Relaxed point defects in MgSnN2 (R-3m)

Each is one defect in a periodic cell, named by the atoms that it adds and removes. Nearby atoms may have rearranged, and its site needn't be the most stable one. Unless it was free, the lattice is the bulk crystal's, which may come from another functional.

Al in place of one Sn atom (AlMg32N64Sn31, charge -1), relaxed in r2SCAN+rVV10:
128
Lattice="-6.3209 -3.6494 10.2935 0 7.2987 10.2935 -6.3209 3.6494 -10.2935" pbc="T T T"
Sn -4.739 2.736 -7.72
N -6.319 3.65 -6.485
Mg -9.46 1.837 -5.13
Mg -3.181 1.837 -5.13
Mg -6.32 1.862 -5.103
Mg -7.869 4.543 -5.103
Mg -4.771 4.545 -5.103
Mg -6.321 7.275 -5.13
N -7.85 2.766 -3.785
N -4.794 2.768 -3.785
N -6.32 5.412 -3.784
Sn -11.056 0.915 -2.575
Sn -1.585 0.915 -2.575
Sn -7.877 0.953 -2.574
Sn -4.765 0.954 -2.573
Sn -9.434 3.649 -2.573
Al -6.321 3.649 -2.572
Sn -3.208 3.649 -2.574
Sn -7.877 6.345 -2.573
Sn -4.764 6.346 -2.573
Sn -6.321 9.118 -2.575
N -6.321 1.887 -1.362
N -7.847 4.53 -1.361
N -4.792 4.532 -1.362
N -9.485 1.822 -1.326
N -3.154 1.822 -1.326
N -6.319 7.305 -1.326
Mg -9.476 0.005 -0.008
Mg -6.321 0.024 -0.016
Mg -3.166 0.006 -0.007
Mg -11.054 2.739 -0.008
Mg -1.589 2.74 -0.008
Mg -7.871 2.754 -0.043
Mg -4.773 2.756 -0.043
Mg -6.321 5.437 -0.043
Mg -9.46 5.462 -0.017
Mg -3.181 5.462 -0.017
Mg -7.899 8.203 -0.008
Mg -4.743 8.203 -0.008
N -11.063 0.912 1.326
N -7.901 0.914 1.329
N -4.744 0.914 1.33
N -1.582 0.912 1.326
N -9.48 3.649 1.329
N -6.322 3.649 1.338
N -3.164 3.649 1.33
N -7.902 6.383 1.33
N -4.743 6.384 1.33
N -6.322 9.123 1.326
Sn -7.903 -0.91 2.573
Sn -4.74 -0.91 2.573
Sn -1.581 -0.913 2.574
Sn -9.481 1.825 2.573
Sn -6.321 1.824 2.573
Sn -3.16 1.825 2.573
Sn 0 1.826 2.574
Sn -11.06 4.559 2.574
Sn -7.902 4.562 2.573
Sn -4.74 4.562 2.573
Sn -1.581 4.56 2.573
Sn -9.479 7.298 2.574
Sn -6.321 7.299 2.573
Sn -3.163 7.299 2.573
N -9.482 0.001 3.818
N -6.32 0 3.82
N -3.157 0 3.817
N -11.061 2.735 3.818
N -7.9 2.737 3.821
N -4.739 2.737 3.821
N -1.577 2.736 3.817
N -9.48 5.475 3.821
N -6.319 5.475 3.821
N -3.158 5.475 3.82
N -7.899 8.214 3.817
N -4.74 8.214 3.817
Mg -1.58 6.387 5.15
Mg -6.321 -1.825 5.15
Mg -7.909 0.91 5.155
Mg -4.732 0.91 5.155
Mg -9.487 3.644 5.155
Mg -6.32 3.649 5.153
Mg -3.154 3.643 5.155
Mg -7.899 6.395 5.155
Mg -4.743 6.394 5.155
N -7.907 -0.913 6.476
N -4.738 -0.913 6.476
N -9.477 1.827 6.473
N -6.321 1.824 6.475
N -3.167 1.827 6.473
N -11.065 4.557 6.476
N -7.902 4.562 6.475
N -4.741 4.561 6.475
N -1.579 4.556 6.476
N -9.48 7.302 6.476
N -6.322 7.292 6.473
N -3.165 7.302 6.476
Sn -6.321 0 7.72
Sn -7.906 2.734 7.722
Sn -4.735 2.735 7.722
Sn -9.481 5.474 7.72
Sn -6.32 5.479 7.722
Sn -3.16 5.474 7.72
N -6.32 -1.824 8.965
N -7.904 0.913 8.964
N -4.734 0.913 8.965
N -9.482 3.646 8.964
N -6.319 3.65 8.967
N -3.156 3.646 8.965
N -11.06 6.386 8.965
N -7.897 6.391 8.965
N -4.741 6.392 8.964
N -1.579 6.387 8.966
Mg -6.321 1.826 10.29
Mg -7.9 4.561 10.29
Mg -4.741 4.561 10.291
N -6.322 0 11.62
N -7.903 2.737 11.626
N -4.741 2.736 11.627
N -9.482 5.473 11.62
N -6.323 5.474 11.627
N -3.162 5.473 11.62
Sn -6.321 3.649 12.867
N -6.319 1.825 14.107
N -7.9 4.563 14.107
N -4.739 4.562 14.108
Mg -4.741 2.737 15.444
N -6.322 3.649 16.767
Mg -6.321 3.649 20.581

Al in place of one Sn atom (AlMg32N64Sn31, charge +1), relaxed in r2SCAN+rVV10:
128
Lattice="-6.3209 -3.6494 10.2935 0 7.2987 10.2935 -6.3209 3.6494 -10.2935" pbc="T T T"
N -6.321 3.665 -6.503
Mg -6.321 1.828 -5.158
Mg -7.861 4.573 -5.157
Mg -4.783 4.573 -5.158
N -6.324 5.457 -3.9
N -7.846 2.766 -3.804
N -4.8 2.77 -3.807
Al -6.321 3.547 -2.793
Sn -7.873 0.918 -2.573
Sn -4.77 0.917 -2.573
Sn -7.82 6.35 -2.58
Sn -4.825 6.354 -2.584
N -6.319 1.79 -1.378
N -7.21 4.528 -1.357
N -5.416 4.544 -1.363
N -9.446 1.885 -1.35
N -3.195 1.884 -1.349
N -6.321 7.383 -1.322
Mg -9.467 0.012 -0.001
Mg -6.322 0.01 -0.015
Mg -3.178 0.011 -0.001
Mg -11.033 2.755 -0.009
Mg -7.789 2.763 -0.047
Mg -4.853 2.764 -0.049
Mg -1.612 2.755 -0.009
Mg -6.321 5.631 0.148
N -11.057 0.934 1.305
N -7.901 0.924 1.322
N -4.747 0.922 1.323
N -1.59 0.933 1.305
N -9.455 3.689 1.296
N -3.191 3.688 1.299
N -7.911 6.403 1.345
N -4.736 6.403 1.347
N -6.324 9.135 1.33
N -6.323 3.64 1.393
Sn -11.064 -0.892 2.562
Sn -7.904 -0.902 2.567
Sn -4.741 -0.902 2.567
Sn -1.581 -0.892 2.562
Sn -9.475 1.84 2.552
Sn -6.323 1.827 2.587
Sn -3.17 1.839 2.552
Sn -7.903 4.564 2.593
Sn -4.741 4.564 2.594
Sn -6.322 7.325 2.607
Sn -3.165 7.318 2.592
N -9.484 0.011 3.81
N -6.321 0.005 3.817
N -3.157 0.011 3.812
N -7.916 2.734 3.845
N -4.726 2.733 3.845
N -11.05 2.751 3.789
N -1.591 2.751 3.789
N -9.482 5.487 3.822
N -6.321 5.483 3.831
N -3.161 5.487 3.823
N -7.9 8.229 3.827
N -4.742 8.229 3.827
Mg -7.899 0.91 5.121
Mg -4.747 0.911 5.12
Mg -0.003 3.638 5.137
Mg -9.499 3.66 5.146
Mg -3.146 3.659 5.147
Mg -1.584 6.386 5.147
Mg -9.461 9.117 5.125
Mg -3.184 9.118 5.125
Mg -6.323 3.646 5.158
Mg -7.9 6.386 5.158
Mg -4.745 6.386 5.159
N -7.897 -0.923 6.446
N -4.752 -0.922 6.445
N -9.529 1.789 6.525
N -6.325 1.804 6.496
N -3.119 1.789 6.526
N -7.914 4.539 6.487
N -4.735 4.538 6.487
N -11.062 4.555 6.479
N -1.587 4.555 6.479
N -9.477 7.306 6.48
N -6.324 7.274 6.463
N -3.172 7.307 6.482
Sn -9.465 -0.064 7.609
Sn -3.184 -0.064 7.607
Sn -6.324 -0.006 7.713
Sn -7.922 2.73 7.734
Sn -4.723 2.73 7.734
Sn -9.492 5.462 7.721
Sn -6.322 5.461 7.725
Sn -3.153 5.461 7.722
Sn -11.06 8.2 7.709
Sn -1.586 8.2 7.71
N -6.32 -1.807 8.943
N -7.972 0.908 8.959
N -4.672 0.908 8.958
N -9.525 3.587 8.974
N -6.322 3.628 8.976
N -3.118 3.588 8.974
N -11.05 6.415 8.965
N -7.915 6.359 8.964
N -4.727 6.359 8.965
N -1.592 6.414 8.965
Mg -6.323 -3.632 10.29
Mg -6.325 1.842 10.314
Mg -11.062 4.59 10.291
Mg -7.897 4.579 10.305
Mg -4.75 4.58 10.304
Mg -1.583 4.589 10.292
Mg -9.405 1.903 10.377
Mg -3.246 1.906 10.376
N -6.324 0.022 11.604
N -7.896 2.757 11.632
N -4.753 2.758 11.632
N -9.486 5.479 11.621
N -6.324 5.483 11.624
N -3.161 5.479 11.622
Sn -6.322 -1.809 12.84
Sn -7.904 0.924 12.87
Sn -4.742 0.924 12.869
Sn -6.323 3.664 12.877
Sn -3.159 3.668 12.885
N -6.321 1.83 14.111
N -7.902 4.57 14.114
N -4.74 4.571 14.113
Mg -4.743 2.737 15.439
Mg -6.323 5.47 15.422
N -6.324 3.652 16.764
Sn -6.323 1.835 18.008
